Relaxed point defects in Ga4SnSb2Te (I-42m)

Each is one defect in a periodic cell, named by the atoms that it adds and removes. Nearby atoms may have rearranged, and its site needn't be the most stable one. Unless it was free, the lattice is the bulk crystal's, which may come from another functional.

One interstitial Zn atom (Ga64Sb32Sn16Te16Zn, charge +2), relaxed in r2SCAN+rVV10:
129
Lattice="12.2619 12.2619 0 -12.2619 12.2619 0 0 12.2619 12.3203" pbc="T T T"
Sn -6.139 6.15 0.01
Sn -0.018 6.142 0.015
Te -3.078 9.195 0
Sn -0.014 12.293 0.028
Sn 6.128 12.289 0.011
Te -3.079 15.341 0.018
Te 3.062 15.332 0.005
Te 9.188 15.333 0.013
Te 3.052 21.473 0.018
Te 3.008 9.246 0.053
Ga -1.483 10.781 1.547
Ga -4.641 13.709 1.538
Ga -7.78 16.845 1.502
Ga -1.442 16.913 1.526
Ga -4.58 20.033 1.548
Ga -1.495 4.665 1.57
Ga -4.663 7.618 1.57
Ga 1.449 7.606 1.582
Ga -7.613 10.796 1.568
Ga 4.639 10.831 1.568
Ga -10.824 13.728 1.587
Ga 1.48 13.755 1.571
Ga 7.598 13.757 1.575
Ga 4.645 16.93 1.562
Ga 1.473 19.878 1.57
Ga -1.478 23.077 1.572
Zn -5.351 17.627 2.324
Sb 3.05 6.137 3.096
Sb -0.02 9.207 3.092
Sb 6.112 9.23 3.093
Sb -3.072 12.254 3.081
Sb 3.057 12.292 3.105
Sb 9.19 12.28 3.088
Sb -6.231 15.215 3.082
Sb 0.004 15.349 3.086
Sb 6.118 15.344 3.091
Sb 12.246 15.339 3.09
Sb 3.057 18.412 3.091
Sb 9.185 18.411 3.094
Sb -2.927 18.493 3.106
Sb 0.004 21.484 3.081
Sb 6.117 21.471 3.09
Sb 3.048 24.53 3.091
Ga -1.613 7.737 4.625
Ga -4.561 10.678 4.607
Ga 1.577 10.682 4.593
Ga -1.577 13.84 4.572
Ga 4.534 13.88 4.631
Ga -10.703 16.807 4.611
Ga 1.586 16.826 4.613
Ga 7.707 16.818 4.608
Ga -7.714 19.98 4.608
Ga 4.524 20.002 4.622
Ga -4.546 22.966 4.606
Ga 1.574 22.95 4.624
Ga -1.596 26.121 4.62
Ga -7.836 13.801 4.743
Ga -4.526 16.816 4.669
Ga -1.518 20.107 4.747
Sn 3.057 9.212 6.15
Te -0.006 12.272 6.154
Te 6.126 12.275 6.173
Sn -3.031 15.294 6.163
Sn 9.184 15.342 6.162
Sn 3.054 15.363 6.184
Te -6.143 18.396 6.18
Te 0.02 18.414 6.199
Te 6.117 18.405 6.172
Te 12.243 18.397 6.17
Sn -3.121 21.512 6.22
Sn 3.051 21.48 6.175
Sn 9.178 21.487 6.179
Te -0.015 24.529 6.174
Te 6.114 24.511 6.188
Sn 3.012 27.646 6.225
Ga -1.599 10.697 7.723
Ga -4.577 13.875 7.715
Ga 1.578 13.866 7.719
Ga -1.611 16.844 7.708
Ga 4.541 16.831 7.741
Ga -10.681 19.988 7.703
Ga 7.704 19.99 7.721
Ga -7.719 22.939 7.707
Ga 4.513 22.937 7.75
Ga -1.596 22.962 7.747
Ga -4.54 26.127 7.727
Ga 1.56 26.108 7.743
Ga -1.6 29.061 7.727
Ga -7.737 16.826 7.763
Ga -4.563 19.989 7.754
Ga 1.605 20.012 7.761
Sb 0.005 9.226 9.228
Sb -3.069 12.302 9.231
Sb 3.057 12.267 9.227
Sb -0.029 15.349 9.219
Sb 6.128 15.346 9.248
Sb 9.191 18.405 9.239
Sb -9.212 18.425 9.256
Sb -3.076 18.404 9.252
Sb 3.074 18.415 9.284
Sb -6.152 21.476 9.254
Sb -0.014 21.476 9.255
Sb 6.127 21.476 9.258
Sb -3.074 24.546 9.261
Sb 3.052 24.538 9.259
Sb -0.017 27.6 9.257
Sb 6.119 27.607 9.253
Ga 1.432 16.941 10.75
Ga 7.592 23.096 10.749
Ga -7.602 25.987 10.734
Ga -1.453 32.13 10.724
Ga -1.483 13.769 10.762
Ga -4.662 16.925 10.781
Ga -7.619 19.887 10.782
Ga -1.481 19.88 10.771
Ga 4.558 20.003 10.79
Ga -10.786 23.064 10.772
Ga -4.655 23.051 10.768
Ga 1.438 23.085 10.768
Ga -1.479 26.008 10.774
Ga 4.644 26.007 10.769
Ga -4.646 29.184 10.769
Ga 1.478 29.177 10.768
Sn -0.013 12.279 12.311
Te 2.99 15.269 12.259
Sn 6.069 18.432 12.273
Te 9.235 21.499 12.259
Sn -6.147 24.523 12.313
Sn 0.014 30.684 12.307

One interstitial Zn atom (Ga64Sb32Sn16Te16Zn, charge +1, atomic moments summing to 0.6 μB), relaxed in r2SCAN+rVV10:
129
Lattice="12.2619 12.2619 0 -12.2619 12.2619 0 0 12.2619 12.3203" pbc="T T T"
Sn 6.113 12.282 0
Te 3.066 15.317 0.006
Ga -1.482 4.654 1.546
Ga -1.478 10.781 1.547
Ga 4.646 10.78 1.54
Ga 7.608 13.742 1.549
Ga -7.621 16.92 1.546
Ga -1.473 16.853 1.54
Ga 4.667 16.914 1.55
Zn -1.502 19.91 1.515
Ga 1.53 19.86 1.547
Ga -4.654 7.603 1.554
Ga 1.472 7.605 1.552
Ga -7.602 10.787 1.552
Ga -10.791 13.745 1.555
Ga -4.66 13.725 1.56
Ga 1.481 13.719 1.557
Ga -4.702 19.859 1.567
Ga -1.475 23.092 1.555
Sb -0.005 3.071 3.072
Sb -3.068 6.13 3.073
Sb 3.06 6.134 3.073
Sb -6.13 9.198 3.07
Sb -0.002 9.197 3.07
Sb 6.115 9.205 3.086
Sb -9.187 12.28 3.066
Sb -3.068 12.257 3.074
Sb 3.07 12.254 3.078
Sb 9.187 12.276 3.089
Sb -6.154 15.316 3.062
Sb 0.014 15.307 3.086
Sb 6.134 15.326 3.075
Sb -3.092 18.338 3.122
Sb 3.082 18.378 3.09
Sb 0.046 21.486 3.118
Ga -1.588 7.716 4.593
Ga -4.544 10.667 4.593
Ga 1.582 10.67 4.592
Ga -7.72 13.847 4.612
Ga -1.59 13.836 4.598
Ga 4.547 13.843 4.596
Ga -10.678 16.804 4.59
Ga 1.597 16.792 4.597
Ga 7.716 16.806 4.594
Ga -7.735 19.98 4.602
Ga 4.553 19.981 4.598
Ga -4.549 22.936 4.59
Ga -1.588 26.126 4.604
Ga -4.616 16.733 4.656
Ga -1.575 19.964 4.656
Ga 1.651 23.006 4.663
Sn -3.066 9.196 6.15
Sn 3.059 9.207 6.157
Te -0.003 12.251 6.155
Sn -9.204 15.335 6.151
Sn -3.045 15.323 6.168
Sn 3.07 15.322 6.155
Sn 9.186 15.335 6.158
Te -6.147 18.394 6.166
Te 0.019 18.367 6.177
Te 6.125 18.384 6.154
Te 12.259 18.384 6.151
Sn 3.069 21.442 6.166
Sn -3.079 21.475 6.161
Te -6.132 24.511 6.153
Te -0.009 24.531 6.169
Te 6.129 24.514 6.153
Ga -1.6 10.671 7.709
Ga 1.585 13.847 7.706
Ga -4.56 13.862 7.702
Ga -7.727 16.793 7.716
Ga -1.584 16.798 7.735
Ga 4.538 16.8 7.712
Ga -10.686 19.982 7.7
Ga -4.54 19.975 7.715
Ga 1.592 19.974 7.73
Ga 7.709 19.987 7.701
Ga -7.717 22.93 7.715
Ga -1.584 22.927 7.72
Ga 4.52 22.948 7.702
Ga -4.545 26.103 7.707
Ga 1.59 26.119 7.712
Ga -1.598 29.074 7.706
Sb 0.001 9.209 9.23
Sb -3.069 12.283 9.213
Sb 3.071 12.267 9.228
Sb 0.005 15.321 9.243
Sb 6.128 15.322 9.227
Sb -9.187 18.414 9.222
Sb -3.065 18.393 9.238
Sb 3.073 18.389 9.243
Sb 9.178 18.392 9.227
Sb -6.125 21.462 9.234
Sb 0 21.457 9.241
Sb 6.103 21.467 9.208
Sb -3.067 24.519 9.231
Sb 3.055 24.53 9.236
Sb -0.025 27.579 9.224
Sb 6.124 27.594 9.241
Ga -10.774 23.05 10.748
Ga 7.526 23.119 10.671
Ga 1.539 29.109 10.689
Ga -4.658 29.164 10.75
Ga -1.482 32.128 10.721
Ga -1.486 13.736 10.753
Ga -4.654 16.916 10.76
Ga 1.48 16.914 10.762
Ga -7.595 19.87 10.754
Ga -1.476 19.865 10.758
Ga 4.656 19.876 10.753
Ga -4.649 23.043 10.764
Ga 1.476 23.045 10.761
Ga -7.607 25.999 10.753
Ga -1.48 25.982 10.755
Ga 4.643 26.004 10.753
Sn 0.015 12.272 12.298
Te -3.066 15.319 12.31
Sn -6.129 18.397 12.314
Sn 0 18.394 12.314
Sn 6.124 18.381 12.299
Te -3.065 21.446 12.315
Te 3.063 21.446 12.312
Te -9.183 21.463 12.303
Te 9.135 21.502 12.27
Sn -6.133 24.527 12.31
Sn 0 24.524 12.316
Te -9.197 27.579 12.313
Te -3.079 27.561 12.305
Sn 0.054 30.598 12.263
